Relaxed structures from a DFT study of an N vacancy near the interface of Si3N4 on the polar faces of Al0.25Ga0.75N

They can include metastable forms and reference structures, such as a clean host or a free molecule. Learned potentials proposed many of the starting structures, and made any amorphous part.

A reaction's end (Al20Ga55H23N145Si50, charge +1), relaxed in HSE06:
293
Lattice="11.4786 0 0 -0.4415 11.4701 0 -0.3003 -0.2072 23.7841" pbc="T T T"
H 7.301 10.299 0.025
N 10.195 1.196 0.475
N 0.036 6.629 0.537
N 9.172 4.405 0.68
N 6.988 1.974 0.803
N 3.827 2.711 0.831
N 0.748 3.519 0.836
N 6.085 5.023 0.767
N 10.559 9.676 0.835
N 4.302 11.071 0.77
N 8.302 7.368 0.926
N 5.241 8.039 0.92
N 2.119 8.896 0.853
N 1.632 0.41 0.966
N 3.094 5.804 0.972
N 7.47 10.413 1.012
Ga 8.742 2.491 1.234
Ga 10.136 7.853 1.337
Al 9.249 10.964 1.321
Ga 6.535 0.266 1.418
Ga 3.36 0.888 1.431
Al 0.402 1.675 1.354
Ga 5.682 3.185 1.389
Ga 10.951 4.87 1.391
Ga 7.83 5.568 1.442
Ga 1.781 7.048 1.378
Al 0.834 10.184 1.429
Ga 2.574 4.09 1.456
Al 4.759 6.266 1.452
Ga 3.897 9.325 1.497
Ga 6.984 8.625 1.551
N 8.789 2.504 3.248
N 9.225 10.927 3.244
N 0.353 1.752 3.274
N 10.962 4.844 3.308
N 10.095 7.834 3.304
N 0.853 10.068 3.34
N 6.524 0.194 3.372
N 3.489 0.946 3.382
N 5.654 3.311 3.351
N 2.57 4.049 3.406
N 7.82 5.539 3.372
N 4.819 6.326 3.377
N 1.723 7.109 3.381
N 3.892 9.314 3.426
N 6.945 8.605 3.463
Ga 1.681 0.441 3.91
Ga 10.095 1.234 3.937
Ga 6.993 2.004 3.912
Ga 9.203 4.273 3.934
Al 3.034 5.825 3.915
Ga 10.541 9.637 3.938
Ga 3.896 2.747 3.979
Ga 0.798 3.516 3.96
Al 6.075 5.045 3.96
Ga -0.041 6.604 3.997
Ga 8.326 7.333 3.979
Al 5.21 8.072 4.015
Al 2.134 8.848 4.001
Ga 7.45 10.428 3.969
Ga 4.34 11.136 4.031
N 6.083 5.026 5.845
N 1.686 0.451 5.891
N 10.096 1.214 5.894
N 6.982 1.947 5.892
N 3.881 2.74 5.923
N 0.768 3.54 5.921
N 9.255 4.28 5.887
N 2.988 5.841 5.852
N 8.324 7.342 5.932
N 5.19 8.122 5.904
N 2.16 8.846 5.908
N 10.528 9.632 5.903
N 7.42 10.443 5.932
N -0.045 6.558 5.959
N 4.364 11.12 5.987
Ga 7.857 5.513 6.442
Al 6.542 0.205 6.523
Ga 0.383 1.733 6.549
Ga 8.756 2.481 6.496
Ga 5.655 3.239 6.513
Ga 2.563 4.046 6.512
Al 10.977 4.795 6.519
Ga 4.763 6.311 6.508
Al 1.713 7.091 6.494
Ga 10.099 7.862 6.547
Ga 6.968 8.638 6.497
Al 3.89 9.359 6.525
Ga 0.828 10.14 6.548
Ga 9.21 10.909 6.544
Ga 3.446 0.955 6.553
N 6.537 0.203 8.432
N 8.752 2.481 8.442
N 10.982 4.795 8.423
N 7.797 5.477 8.373
N 1.707 7.098 8.392
N 3.926 9.32 8.422
N 3.42 0.99 8.518
N 0.416 1.702 8.525
N 5.613 3.257 8.473
N 2.605 4.009 8.479
N 4.82 6.312 8.478
N 10.045 7.892 8.543
N 6.955 8.61 8.481
N 0.838 10.183 8.527
N 9.215 10.91 8.503
Ga 8.255 7.265 8.893
Ga 9.195 4.281 8.998
Al 6.071 4.996 9.025
Ga -0.054 6.605 9.037
Al 5.221 8.082 9.034
Ga 10.091 1.236 9.101
Ga 6.972 1.992 9.076
Al 3.882 2.747 9.091
Ga 0.84 3.518 9.123
Ga 3.01 5.814 9.086
Ga 2.153 8.859 9.111
Ga 7.435 10.418 9.081
Ga 4.309 11.132 9.059
Al 1.717 0.456 9.162
Ga 10.558 9.707 9.212
H 7.867 6.773 10.532
N 9.193 4.309 10.928
N 6.054 4.944 10.926
N 5.269 8.094 10.93
N 10.079 1.324 11.042
N 3.876 2.766 10.993
N 2.958 5.862 11.037
N -0.053 6.697 10.967
N 7.443 10.488 11.047
N 4.275 11.055 11.004
N 1.711 0.494 11.084
N 7.032 2.001 11.053
N 0.81 3.533 11.121
N 2.198 8.822 11.082
N 10.643 9.875 11.237
H 8.655 8.262 11.274
Ga 10.958 4.896 11.522
Ga 6.456 0.212 11.595
Al 0.363 1.737 11.639
Al 8.788 2.577 11.566
Ga 5.627 3.197 11.634
Ga 7.775 5.463 11.556
Ga 4.78 6.27 11.56
Ga 6.957 8.75 11.633
Al 3.943 9.275 11.604
Ga 3.483 0.982 11.704
Al 1.675 7.094 11.683
Ga 10.251 8.073 11.712
Ga 2.596 4.072 11.783
Ga 9.157 11.08 11.779
Ga 1.014 10.185 11.884
H 0.242 1.522 13.214
H 3.737 1.126 13.287
N 6.106 0.023 13.427
N 8.942 2.963 13.368
N 10.819 5.212 13.447
N 8.131 5.802 13.397
N 5.035 6.09 13.45
N 6.991 8.259 13.437
N 10.031 7.84 13.549
N 4.074 8.687 13.55
N 1.404 7.174 13.552
N 5.565 3.131 13.726
N 2.948 4.29 13.658
N 9.031 0.022 13.807
N 1.601 9.855 13.819
H 6.538 3.377 13.933
H 0.001 4.537 13.867
Si 9.179 4.581 13.901
H 4.289 9.616 13.946
Si 8.422 7.427 13.998
Si 5.488 7.6 14.045
Si -0.184 6.836 14.146
Si 4.549 4.646 14.219
H 0.453 2.657 14.307
Si 2.397 8.363 14.321
H 9.331 11.009 14.368
Si 5.6 1.35 14.458
Si 6.966 11.214 14.498
Si 8.843 1.75 14.565
N 0.554 3.404 15.003
N 7.264 1.407 15.144
Si 2.176 3.912 15.129
Si 0.904 10.619 15.114
N 1.527 0.82 15.379
N 10.677 10.665 15.525
N 9.204 4.347 15.568
N 3.375 2.75 15.702
N 5.692 7.662 15.747
N 8.46 7.839 15.707
N 4.662 0.477 15.769
N 10.101 1.857 15.759
N 6.597 10.184 15.781
N 4.703 4.841 15.946
N -0.38 6.783 15.88
Si 10.614 3.477 16.018
N 2.813 8.054 16.003
Si -0.097 0.821 16.138
Si 3.026 1.191 16.145
H 9.034 5.125 16.191
N 1.946 5.258 16.256
Si 7.039 8.593 16.294
Si 4.376 7.936 16.749
N 1.283 10.026 16.745
Si 4.535 3.35 16.845
Si 9.807 7.581 16.754
Si 5.273 10.872 16.78
H 6.418 2.066 16.932
Si 0.493 5.748 17.022
Si 3.44 5.401 17.059
Si -0.369 10.207 17.147
Si 2.509 9.169 17.449
N 4.244 9.582 17.373
N 11.058 4.219 17.465
N 5.687 2.365 17.581
H 6.811 6.054 17.696
N 2.59 1.367 17.787
N 10.295 8.92 17.782
N -0.149 0.322 17.854
N 9.4 6.433 17.944
N 4.057 6.71 17.95
N 6.841 0.127 18.03
N 7.081 8.774 18.004
N 3.496 4.013 18.059
H 2.036 0.63 18.193
N 0.602 6.75 18.445
H 8.727 2.15 18.559
Si 7.929 5.997 18.654
Si 7.366 10.368 18.732
Si 2.676 2.737 18.8
Si 10.058 3.893 18.91
Si 5.898 1.287 19.014
N 9.649 2.214 18.977
N 8.354 4.434 19.202
Si 10.566 6.516 19.234
N 2.11 8.85 19.181
Si 10.362 0.689 19.277
N 8.976 10.677 19.349
Si 10.106 9.301 19.486
Si 6.5 8.13 19.57
Si 4.273 6.284 19.675
N 4.979 -0.062 19.81
N 1.305 3.036 19.828
Si 1.602 7.271 19.792
N 10.933 4.98 19.933
N 3.824 2.295 19.974
N 5.422 4.91 20.03
N 2.563 5.867 20.126
N 7.496 6.865 20.101
N 4.893 7.931 20.118
N 6.399 2.489 20.227
N 9.893 7.78 20.169
N 6.639 9.758 20.169
Si 7.103 4.06 20.298
N 2.138 0.324 20.354
N -0.026 9.894 20.43
Si 1.718 10.068 20.42
Si 1.127 4.663 20.472
Si 4.896 3.37 20.616
Si 3.771 0.733 20.654
Si 4.782 9.744 20.651
Si 1.127 1.602 20.905
H -0.385 10.704 20.949
N 10.989 0.937 20.997
Si 8.689 7.377 21.322
H 0.146 8.224 21.35
N 0.693 7.365 21.401
N 3.138 9.892 21.515
Si 7.259 10.093 21.769
N 8.372 0.277 22.017
N 7.344 4.327 22.036
N 0.771 4.829 22.185
N 9.542 6.03 22.214
N 8.195 8.743 22.18
H 7.565 0.83 22.321
N 4.064 0.94 22.332
N 4.504 3.644 22.27
N 5.529 10.15 22.253
Si 9.809 1.253 22.375
N 1.664 2.296 22.396
N 10.105 3.033 22.384
H 5.46 6.142 22.398
Si -0.171 6.239 22.494
Si 8.955 4.405 22.689
Si 5.759 4.751 22.794
Si 4.049 10.827 22.803
Si 3.417 2.411 22.894
Si 0.364 3.348 22.896
H 1.885 8.678 23.617
H 10.212 9.451 23.597
H 7.949 7.326 23.701
H 4.974 7.886 23.685
